Relaxed structures: Im-3m W(110) on Pm-3m TmIn3(110)

4 cells of W(110) on 1 of TmIn3(110), with [1-10] along [001]; the film is strained by +1.9% and +1.9% in the plane and −1.3% along its normal. The learned potential PET-MAD placed the film on the substrate, for up to three pairs of terminations. DFT then relaxed up to 6 Å on each side of the interface, with the rest of the substrate held and the rest of the film rigid, and the same atoms of each slab alone.

The interface (12 In, 4 Tm and 24 W atoms), relaxed in r2SCAN+rVV10:
40
Lattice="4.5543 0 0 0 6.4407 0 0 0 38.4" pbc="T T F"
In 4.553 3.222 7.083
Tm 4.552 0 7.302
In 2.275 1.668 8.678
In 2.275 4.777 8.684
In 4.554 0 10.434
Tm 0.002 3.219 10.47
In 2.277 1.61 12.04
In 2.277 4.83 12.04
Tm 4.553 0.001 13.703
In 4.553 3.221 13.732
In 2.275 1.607 15.241
In 2.275 4.836 15.241
Tm 4.55 3.223 16.963
In 4.55 0.002 17.215
In 2.272 1.601 18.227
In 2.272 4.844 18.227
W 4.546 1.601 20.326
W 4.547 4.844 20.326
W 2.269 0.002 20.511
W 2.269 3.222 20.45
W 4.546 3.224 22.538
W 4.546 0.003 22.57
W 2.269 1.619 22.589
W 2.269 4.827 22.59
W 2.269 0.003 24.783
W 4.546 1.611 24.762
W 2.269 3.223 24.777
W 4.546 4.835 24.763
W 4.546 0.002 26.978
W 2.269 1.612 26.978
W 4.546 3.223 26.978
W 2.269 4.833 26.978
W 2.269 0.001 29.179
W 4.546 1.611 29.179
W 2.269 3.221 29.179
W 4.546 4.831 29.179
W 4.543 0.001 31.293
W 2.266 1.611 31.293
W 4.543 3.221 31.293
W 2.266 4.831 31.293

The slab of Pm-3m TmIn3(110) alone (12 In and 4 Tm atoms), relaxed in r2SCAN+rVV10:
16
Lattice="4.5543 0 0 0 6.4407 0 0 0 25.6" pbc="T T F"
In 4.553 3.222 7.067
Tm 4.552 0 7.286
In 2.275 1.668 8.662
In 2.275 4.777 8.668
In 4.554 0 10.418
Tm 0.002 3.219 10.454
In 2.277 1.61 12.024
In 2.277 4.83 12.024
Tm 0 0.001 13.657
In 0 3.221 13.677
In 2.277 1.575 15.266
In 2.277 4.868 15.265
Tm 4.554 3.223 16.782
In 4.553 0.003 17.139
In 2.276 1.607 18.449
In 2.276 4.838 18.447

The strained slab of Im-3m W(110) alone (24 W atoms), relaxed in r2SCAN+rVV10:
24
Lattice="4.5543 0 0 0 6.4407 0 0 0 24" pbc="T T F"
W 2.268 0.003 6.583
W 4.545 1.613 6.583
W 2.268 3.224 6.583
W 4.545 4.834 6.583
W 4.544 0.004 8.696
W 2.267 1.614 8.696
W 4.544 3.224 8.696
W 2.267 4.834 8.696
W 2.268 0.004 10.905
W 4.545 1.614 10.905
W 2.267 3.224 10.905
W 4.545 4.834 10.905
W 4.545 0.004 13.104
W 2.268 1.614 13.104
W 4.545 3.224 13.104
W 2.268 4.834 13.104
W 2.268 0.002 15.305
W 4.545 1.612 15.305
W 2.268 3.222 15.305
W 4.545 4.833 15.305
W 4.542 0.002 17.419
W 2.265 1.612 17.419
W 4.542 3.223 17.419
W 2.265 4.833 17.419

The interface (12 In, 4 Tm and 24 W atoms), relaxed in r2SCAN+rVV10:
40
Lattice="4.5543 0 0 0 6.4407 0 0 0 38.4" pbc="T T F"
In 2.275 1.542 6.823
In 2.273 4.897 6.829
In 4.549 0.001 8.225
Tm 4.553 3.218 8.514
In 2.275 1.571 10.052
In 2.277 4.873 10.052
Tm 0 0 11.721
In 0 3.22 11.721
In 2.278 1.612 13.38
In 2.278 4.829 13.379
In 0.004 0 14.945
Tm 0.002 3.22 14.991
In 2.282 1.629 16.666
In 2.282 4.812 16.666
Tm 0.005 6.44 18.142
In 0.012 3.219 18.252
W 2.305 3.217 20.521
W 0.029 1.624 20.63
W 0.029 4.811 20.63
W 2.303 6.437 20.573
W 2.306 1.614 22.733
W 0.029 3.217 22.742
W 2.306 4.821 22.733
W 0.028 6.438 22.778
W 2.306 3.217 24.939
W 2.306 6.438 24.948
W 0.029 1.608 24.954
W 0.029 4.826 24.954
W 2.306 1.607 27.152
W 0.029 3.217 27.152
W 2.306 4.827 27.152
W 0.029 6.438 27.152
W 0.029 1.605 29.352
W 2.306 3.216 29.352
W 0.029 4.826 29.352
W 2.306 6.436 29.352
W 2.304 1.606 31.466
W 0.026 3.216 31.466
W 2.304 4.826 31.466
W 0.026 6.436 31.466

The slab of Pm-3m TmIn3(110) alone (12 In and 4 Tm atoms), relaxed in r2SCAN+rVV10:
16
Lattice="4.5543 0 0 0 6.4407 0 0 0 25.6" pbc="T T F"
In 2.275 1.542 7.053
In 2.273 4.897 7.058
In 4.549 0.001 8.455
Tm 4.553 3.218 8.744
In 2.275 1.571 10.282
In 2.277 4.873 10.282
Tm 0 0 11.951
In 0 3.22 11.951
In 2.277 1.603 13.593
In 2.277 4.838 13.593
In 0 0 15.147
Tm 0 3.22 15.113
In 2.277 1.654 16.887
In 2.277 4.789 16.886
Tm 0 0 18.209
In 4.554 3.221 18.47
